Relaxed structures: P21/c XeF3(10-1) on F-43m InP(111)B

2 cells of XeF3(10-1) on 8 of InP(111)B, with [101] along [10-1]; the film is strained by −0.1% and −3.2% in the plane and +1.7% along its normal. The learned potential PET-MAD placed the film on the substrate, for up to three pairs of terminations. DFT then relaxed up to 6 Å on each side of the interface, with the rest of the substrate held and the rest of the film rigid, and the same atoms of each slab alone.

The interface (108 F, 56 In, 56 P and 36 Xe atoms), relaxed in r2SCAN+rVV10:
256
Lattice="8.3241 0 0 0 14.4177 0 0 0 60.48" pbc="T T F"
P 6.245 6.01 7.458
P 2.083 13.219 7.458
In 6.247 3.839 9.027
In 4.372 7.098 9.033
In 8.122 7.091 9.034
In 2.085 11.048 9.027
In 0.21 14.307 9.033
In 3.959 14.3 9.034
P 6.247 1.202 9.616
P 2.085 8.411 9.616
In 2.088 3.614 9.917
In 6.25 10.823 9.917
P 2.087 1.191 10.207
P 4.189 4.822 10.208
P 8.31 4.817 10.207
P 6.249 8.4 10.207
P 0.026 12.03 10.208
P 4.149 12.025 10.207
In 6.242 1.203 12.396
In 2.08 8.412 12.396
In 2.081 1.203 12.733
In 0.002 4.806 12.732
In 4.161 4.806 12.733
In 6.243 8.412 12.733
In 4.164 12.015 12.732
In 8.323 12.015 12.733
P 0 2.403 13.493
P 4.162 2.403 13.493
P 2.081 6.007 13.493
P 6.243 6.007 13.493
P 0 9.612 13.493
P 4.162 9.612 13.493
P 2.081 13.216 13.493
P 6.243 13.216 13.493
In 0 2.403 16.041
In 4.162 2.403 16.041
In 2.081 6.007 16.041
In 6.243 6.007 16.041
In 0 9.612 16.041
In 4.162 9.612 16.041
In 2.081 13.216 16.041
In 6.243 13.216 16.041
P 0 0 16.891
P 4.162 0 16.891
P 2.081 3.604 16.891
P 6.243 3.604 16.891
P 0 7.209 16.891
P 4.162 7.209 16.891
P 2.081 10.813 16.891
P 6.243 10.813 16.891
In 0 0 19.44
In 4.162 0 19.44
In 2.081 3.604 19.44
In 6.243 3.604 19.44
In 0 7.209 19.44
In 4.162 7.209 19.44
In 2.081 10.813 19.44
In 6.243 10.813 19.44
P 2.081 1.202 20.289
P 6.243 1.202 20.289
P 0 4.806 20.289
P 4.162 4.806 20.289
P 2.081 8.41 20.289
P 6.243 8.41 20.289
P 0 12.015 20.289
P 4.162 12.015 20.289
In 2.081 1.202 22.838
In 6.243 1.202 22.838
In 0 4.806 22.838
In 4.162 4.806 22.838
In 2.081 8.41 22.838
In 6.243 8.41 22.838
In 0 12.015 22.838
In 4.162 12.015 22.838
P 0 2.403 23.688
P 4.162 2.403 23.688
P 2.081 6.007 23.688
P 6.243 6.007 23.688
P 0 9.612 23.688
P 4.162 9.612 23.688
P 2.081 13.216 23.688
P 6.243 13.216 23.688
In 0 2.316 26.216
In 4.104 2.318 26.225
In 2.159 6.034 26.224
In 6.201 6.067 26.231
In 0.005 9.621 26.222
In 4.145 9.509 26.259
In 2.06 13.2 26.261
In 6.191 13.249 26.263
P 6.237 3.603 26.941
P 2.039 3.611 26.988
P 0.035 7.181 26.984
P 6.198 10.814 27.027
P 2.1 10.776 27.118
P 8.287 14.386 27.15
P 4.104 14.396 27.232
P 4.182 7.167 27.284
In 5.787 3.342 29.352
In 6.809 10.525 29.443
In 1.891 3.509 29.498
In 0.158 7.286 29.498
In 1.92 10.865 29.689
F 0.411 5.104 29.812
In 0.024 14.34 29.751
In 3.657 0.108 29.858
F 3.512 12.333 29.878
In 4.489 7.35 29.989
P 6.049 1.054 30.386
P 3.99 4.787 30.366
P 2.225 8.399 30.544
P 8.305 12.02 30.739
P 6.618 8.417 30.752
P 1.734 1.419 30.867
F 6.024 1.421 31.945
F 3.952 4.343 31.904
F 3.786 13.853 32.111
F 4.778 6.895 32.407
F 7.962 14.165 32.756
Xe 1.894 7.106 32.891
Xe 5.324 12.735 33.02
Xe 6.45 5.878 33.235
F 7.931 4.667 33.727
F 6.852 11.736 33.708
Xe 1.161 13.39 33.843
F 0.552 2.191 33.876
F 0.718 10.047 34.049
F 6.442 8.927 34.201
F 2.232 5.667 34.373
F 6.396 1.087 34.589
F 8.212 7.092 34.722
F 2.72 12.647 34.842
F 5.055 3.762 34.984
Xe 3.578 2.471 35.395
Xe 7.751 2.196 35.499
Xe 7.787 9.524 35.516
F 2.224 8.323 35.714
Xe 3.618 9.747 35.715
F 5.025 11.201 35.674
F 2.17 1.087 35.803
F 4.631 6.664 36.324
F 7.073 12.816 36.393
F 4.62 14.081 36.443
F 6.969 5.189 36.513
F 0.682 3.252 36.557
F 6.482 9.047 36.907
F 0.625 10.431 36.87
F 6.557 2.112 37.046
F 3.012 4.627 37.749
Xe 1.559 6.038 37.716
Xe 5.748 6.004 37.803
F 0.127 7.443 37.777
Xe 5.797 13.327 37.816
F 0.175 0.275 37.871
Xe 1.608 13.267 37.932
F 3.041 11.868 37.971
F 2.591 1.787 38.662
F 2.591 8.996 38.662
F 5.071 3.149 38.795
F 5.071 10.358 38.795
F 6.922 5.359 39.24
F 4.497 6.714 39.154
F 6.922 12.568 39.24
F 4.497 13.923 39.154
F 6.453 1.062 40.052
Xe 3.744 2.477 40.109
Xe 7.9 2.475 40.098
F 6.453 8.271 40.052
Xe 3.744 9.686 40.109
Xe 7.9 9.684 40.098
F 1.002 3.917 40.162
F 1.002 11.126 40.162
F 0.528 6.798 40.932
F 0.528 14.006 40.932
F 2.979 5.447 41.004
F 2.979 12.656 41.004
F 2.443 1.809 41.437
F 2.443 9.018 41.437
F 4.879 3.171 41.559
F 4.879 10.38 41.559
F 4.432 0.283 42.329
F 4.432 7.492 42.329
F 7.272 4.625 42.436
Xe 1.692 6.084 42.356
Xe 5.846 6.056 42.385
F 7.272 11.834 42.436
Xe 1.692 13.293 42.356
Xe 5.846 13.264 42.385
F 6.826 1.787 43.215
F 6.826 8.996 43.215
F 0.982 3.149 43.349
F 0.982 10.358 43.349
F 0.407 6.714 43.708
F 0.407 13.923 43.708
F 2.833 5.359 43.793
F 2.833 12.568 43.793
F 2.364 1.062 44.606
F 2.364 8.271 44.606
Xe 3.811 2.475 44.651
Xe 7.978 2.477 44.662
F 5.237 3.917 44.715
Xe 3.811 9.684 44.651
Xe 7.978 9.686 44.662
F 5.237 11.126 44.715
F 4.763 6.798 45.486
F 4.763 14.006 45.486
F 7.214 5.447 45.558
F 7.214 12.656 45.558
F 6.677 1.809 45.99
F 6.677 9.018 45.99
F 0.789 3.171 46.112
F 0.789 10.38 46.112
F 0.342 0.283 46.882
Xe 1.756 6.056 46.939
Xe 5.926 6.084 46.909
F 0.342 7.492 46.882
Xe 1.756 13.264 46.939
Xe 5.926 13.293 46.909
F 3.182 4.625 46.989
F 3.182 11.834 46.989
F 5.267 3.104 47.941
F 5.267 10.313 47.941
F 2.826 1.732 47.987
F 2.826 8.941 47.987
F 7.094 5.364 48.335
F 4.66 6.75 48.274
F 7.094 12.573 48.335
F 4.66 13.959 48.274
F 6.779 1.025 49.158
F 6.779 8.234 49.158
Xe 8.203 2.457 49.3
Xe 8.203 9.666 49.3
Xe 4.033 2.478 49.361
F 1.303 3.885 49.433
Xe 4.033 9.687 49.361
F 1.303 11.094 49.433
F 3.411 5.343 50.212
F 1.012 6.792 50.16
F 3.411 12.551 50.212
F 1.012 14.001 50.16
F 5.273 3.207 50.707
F 5.273 10.416 50.707
F 2.788 1.871 50.788
F 2.788 9.08 50.788
F 4.875 0.292 51.4
F 4.875 7.501 51.4
Xe 6.354 6.125 51.521
Xe 6.354 13.334 51.521
Xe 2.181 6.073 51.586
Xe 2.181 13.282 51.586
F 7.806 4.732 51.676
F 7.806 11.941 51.676
F 0.984 6.863 52.941
F 0.984 14.072 52.941
F 3.378 5.376 52.992
F 3.378 12.585 52.992

The strained slab of P21/c XeF3(10-1) alone (108 F and 36 Xe atoms), relaxed in r2SCAN+rVV10:
144
Lattice="8.3241 0 0 0 14.4177 0 0 0 34.56" pbc="T T F"
F 2.433 5.3 6.716
F 0.034 6.687 6.688
F 2.443 12.499 6.725
F 0.04 13.894 6.688
F 3.939 0.115 8.101
Xe 5.38 5.937 8.14
Xe 1.222 5.997 8.079
F 3.932 7.328 8.082
Xe 1.223 13.201 8.08
F 6.839 4.556 8.192
F 6.845 11.759 8.208
Xe 5.389 13.145 8.159
F 0.604 2.902 8.938
F 0.609 10.109 8.946
F 6.433 1.662 9.022
F 6.426 8.861 9.037
F 8.303 6.684 9.446
F 8.302 13.888 9.446
F 2.386 5.288 9.499
F 2.392 12.503 9.505
F 2.092 0.972 10.349
Xe 3.506 2.395 10.426
Xe 7.675 2.37 10.358
F 2.095 8.18 10.359
Xe 3.508 9.607 10.433
Xe 7.679 9.572 10.363
F 4.922 3.824 10.509
F 4.922 11.037 10.517
F 4.574 6.709 11.332
F 4.587 13.916 11.322
F 7.018 5.321 11.409
F 7.013 12.537 11.402
F 0.563 3.086 11.727
F 0.566 10.293 11.731
F 6.427 1.82 11.774
F 6.425 9.02 11.773
F 0.138 0.216 12.648
F 0.128 7.413 12.634
Xe 1.568 6.009 12.718
Xe 5.746 5.998 12.743
Xe 1.569 13.221 12.735
Xe 5.747 13.209 12.742
F 3.002 4.604 12.803
F 3.005 11.815 12.82
F 2.572 1.735 13.595
F 2.572 8.944 13.595
F 5.052 3.097 13.728
F 5.052 10.306 13.728
F 4.477 6.662 14.087
F 4.477 13.871 14.087
F 6.902 5.306 14.173
F 6.902 12.515 14.173
F 6.434 1.009 14.985
Xe 3.724 2.425 15.042
Xe 7.88 2.423 15.031
F 6.434 8.218 14.985
Xe 3.724 9.633 15.042
Xe 7.88 9.632 15.031
F 0.983 3.864 15.095
F 0.983 11.073 15.095
F 2.96 5.395 15.937
F 0.508 6.745 15.865
F 2.96 12.604 15.937
F 0.508 13.954 15.865
F 2.423 1.757 16.37
F 2.423 8.966 16.37
F 4.859 3.118 16.492
F 4.859 10.327 16.492
F 4.412 0.231 17.262
Xe 1.672 6.031 17.289
Xe 5.826 6.003 17.318
F 4.412 7.439 17.262
Xe 1.672 13.24 17.289
Xe 5.826 13.212 17.318
F 7.252 4.572 17.369
F 7.252 11.781 17.369
F 6.806 1.735 18.149
F 6.806 8.944 18.149
F 0.962 3.097 18.282
F 0.962 10.306 18.282
F 0.387 6.662 18.641
F 0.387 13.871 18.641
F 2.813 5.306 18.726
F 2.813 12.515 18.726
F 2.344 1.009 19.539
F 2.344 8.218 19.539
Xe 3.791 2.423 19.584
Xe 7.959 2.425 19.595
F 5.217 3.864 19.648
Xe 3.791 9.632 19.584
Xe 7.959 9.633 19.595
F 5.217 11.073 19.648
F 4.743 6.745 20.419
F 4.743 13.954 20.419
F 7.194 5.395 20.491
F 7.194 12.604 20.491
F 6.658 1.757 20.923
F 6.658 8.966 20.923
F 0.769 3.118 21.045
F 0.769 10.327 21.045
F 0.322 0.231 21.815
Xe 5.907 6.031 21.842
F 0.322 7.439 21.815
Xe 5.907 13.24 21.842
F 3.162 4.572 21.922
Xe 1.737 6.003 21.872
F 3.162 11.781 21.922
Xe 1.737 13.212 21.872
F 2.806 1.68 22.92
F 5.247 3.052 22.874
F 2.806 8.889 22.92
F 5.247 10.261 22.874
F 4.64 6.697 23.207
F 4.64 13.906 23.207
F 7.074 5.312 23.268
F 7.074 12.521 23.268
F 6.759 0.973 24.091
F 6.759 8.182 24.091
Xe 8.183 2.405 24.233
Xe 8.183 9.613 24.233
Xe 4.013 2.426 24.294
Xe 4.013 9.635 24.294
F 1.284 3.832 24.366
F 1.284 11.041 24.366
F 3.392 5.29 25.145
F 0.992 6.74 25.093
F 3.392 12.499 25.145
F 0.992 13.949 25.093
F 5.253 3.155 25.64
F 5.253 10.364 25.64
F 2.769 1.819 25.721
F 2.769 9.028 25.721
F 4.855 0.239 26.333
F 4.855 7.448 26.333
Xe 2.162 6.021 26.519
Xe 6.335 6.073 26.454
Xe 2.162 13.23 26.519
Xe 6.335 13.282 26.454
F 7.787 4.68 26.609
F 7.787 11.888 26.609
F 3.359 5.324 27.925
F 0.964 6.811 27.874
F 3.359 12.533 27.925
F 0.964 14.02 27.874
